Relaxed surfaces of Zn3MoN4 (Pnma)

Miller indices refer to the conventional cell with roughly a = 11.3 Å, b = 6.5 Å, c = 5.4 Å. A slab's termination, or an adsorbate's site, needn't be the most stable one. Unless it was free, the lattice is the bulk crystal's, which may come from another functional.

A (100) slab (4 Mo, 16 N and 12 Zn atoms), relaxed in r2SCAN:
32
Lattice="5.4287 0 0 0 6.5407 0 0 0 24.009" pbc="T T F"
N 1.606 0.098 7.484
N 1.606 3.173 7.484
Zn 3.477 0.016 7.767
Zn 3.477 3.254 7.767
Zn 0.861 4.906 7.848
N 4.468 1.635 8.067
Mo 0.905 1.635 8.194
N 4.335 4.906 8.275
N 1.195 1.635 10.083
Mo 4.583 4.906 10.189
Zn 4.572 1.635 10.297
N 0.944 4.906 10.4
N 3.877 3.362 10.983
N 3.877 6.449 10.983
Zn 1.849 0.032 11.051
Zn 1.849 3.239 11.051
N 1.163 0.092 13.026
N 1.163 3.179 13.026
Zn 4.563 3.302 12.958
Zn 4.563 6.509 12.958
N 3.658 1.635 13.609
Zn 1.858 4.906 13.712
Mo 1.869 1.635 13.82
N 3.909 4.906 13.926
N 1.621 1.635 15.734
Mo 3.619 4.906 15.815
N 1.753 4.906 15.942
Zn 3.575 1.635 16.161
Zn 0.762 3.287 16.242
Zn 0.762 6.524 16.242
N 4.32 3.368 16.525
N 4.32 6.443 16.525

A (100) slab with H added as an adsorbate (1 H, 4 Mo, 16 N and 12 Zn atoms, net moment 1 μB), relaxed in r2SCAN with the first 20 atoms held:
33
Lattice="5.4287 0 0 0 6.5407 0 0 0 24.009" pbc="T T F"
N 1.606 0.098 6.234
N 1.606 3.173 6.234
Zn 3.477 0.016 6.517
Zn 3.477 3.254 6.517
Zn 0.861 4.906 6.598
N 4.468 1.635 6.817
Mo 0.905 1.635 6.944
N 4.335 4.906 7.025
N 1.195 1.635 8.833
Mo 4.583 4.906 8.939
Zn 4.572 1.635 9.047
N 0.944 4.906 9.15
N 3.877 3.362 9.733
N 3.877 6.449 9.733
Zn 1.849 0.032 9.801
Zn 1.849 3.239 9.801
Zn 4.563 3.302 11.708
Zn 4.563 6.509 11.708
N 1.163 0.092 11.776
N 1.163 3.179 11.776
N 3.697 1.628 12.465
Zn 1.874 4.908 12.451
Mo 1.862 1.633 12.564
N 3.918 4.91 12.699
N 1.552 1.634 14.451
Mo 3.581 4.852 14.599
Zn 3.566 1.641 14.725
N 1.699 4.92 14.662
Zn 0.71 6.525 14.947
Zn 0.729 3.3 14.965
N 4.289 3.33 15.31
N 4.284 6.515 15.504
H 4.161 0.004 16.515

A (100) slab with H added as an adsorbate (1 H, 4 Mo, 16 N and 12 Zn atoms, net moment 1 μB), relaxed in r2SCAN with the first 20 atoms held:
33
Lattice="5.4287 0 0 0 6.5407 0 0 0 24.009" pbc="T T F"
N 1.606 0.098 6.234
N 1.606 3.173 6.234
Zn 3.477 0.016 6.517
Zn 3.477 3.254 6.517
Zn 0.861 4.906 6.598
N 4.468 1.635 6.817
Mo 0.905 1.635 6.944
N 4.335 4.906 7.025
N 1.195 1.635 8.833
Mo 4.583 4.906 8.939
Zn 4.572 1.635 9.047
N 0.944 4.906 9.15
N 3.877 3.362 9.733
N 3.877 6.449 9.733
Zn 1.849 0.032 9.801
Zn 1.849 3.239 9.801
Zn 4.563 3.302 11.708
Zn 4.563 6.509 11.708
N 1.163 0.092 11.776
N 1.163 3.179 11.776
N 3.722 1.635 12.473
Zn 1.869 4.906 12.48
Mo 1.803 1.636 12.573
N 3.935 4.905 12.677
Zn 4.146 1.63 14.383
Mo 3.691 4.904 14.556
N 1.663 1.638 14.671
N 1.815 4.906 14.703
Zn 0.831 3.344 15.087
Zn 0.837 6.472 15.093
H 2.448 1.648 15.335
N 4.379 3.357 15.256
N 4.384 6.448 15.259

A (100) slab (4 Mo, 16 N and 12 Zn atoms), relaxed in HSE06+D4 with the first 20 atoms held:
32
Lattice="5.4287 0 0 0 6.5407 0 0 0 24.009" pbc="T T F"
N 1.606 0.098 6.234
N 1.606 3.173 6.234
Zn 3.477 0.016 6.517
Zn 3.477 3.254 6.517
Zn 0.861 4.906 6.598
N 4.468 1.635 6.817
Mo 0.905 1.635 6.944
N 4.335 4.906 7.025
N 1.195 1.635 8.833
Mo 4.583 4.906 8.939
Zn 4.572 1.635 9.047
N 0.944 4.906 9.15
N 3.877 3.362 9.733
N 3.877 6.449 9.733
Zn 1.849 0.032 9.801
Zn 1.849 3.239 9.801
Zn 4.563 3.302 11.708
Zn 4.563 6.509 11.708
N 1.163 0.092 11.776
N 1.163 3.179 11.776
N 3.638 1.635 12.345
Zn 1.86 4.906 12.442
Mo 1.864 1.635 12.54
N 3.906 4.906 12.656
N 1.614 1.635 14.429
Mo 3.623 4.906 14.524
N 1.774 4.906 14.659
Zn 3.586 1.635 14.823
Zn 0.773 3.293 14.952
Zn 0.773 6.518 14.952
N 4.323 3.378 15.21
N 4.323 6.433 15.21

A (100) slab with H added as an adsorbate (1 H, 4 Mo, 16 N and 12 Zn atoms, net moment 1 μB), relaxed in HSE06+D4 with the first 20 atoms held:
33
Lattice="5.4287 0 0 0 6.5407 0 0 0 24.009" pbc="T T F"
N 1.606 0.098 6.234
N 1.606 3.173 6.234
Zn 3.477 0.016 6.517
Zn 3.477 3.254 6.517
Zn 0.861 4.906 6.598
N 4.468 1.635 6.817
Mo 0.905 1.635 6.944
N 4.335 4.906 7.025
N 1.195 1.635 8.833
Mo 4.583 4.906 8.939
Zn 4.572 1.635 9.047
N 0.944 4.906 9.15
N 3.877 3.362 9.733
N 3.877 6.449 9.733
Zn 1.849 0.032 9.801
Zn 1.849 3.239 9.801
Zn 4.563 3.302 11.708
Zn 4.563 6.509 11.708
N 1.163 0.092 11.776
N 1.163 3.179 11.776
N 3.666 1.628 12.428
Zn 1.887 4.908 12.429
Mo 1.858 1.633 12.533
N 3.922 4.911 12.687
N 1.543 1.629 14.393
Mo 3.56 4.827 14.577
N 1.694 4.913 14.614
Zn 3.556 1.624 14.698
Zn 0.719 3.298 14.913
Zn 0.699 6.516 14.888
N 4.282 3.319 15.267
N 4.277 6.49 15.451
H 4.168 6.523 16.461
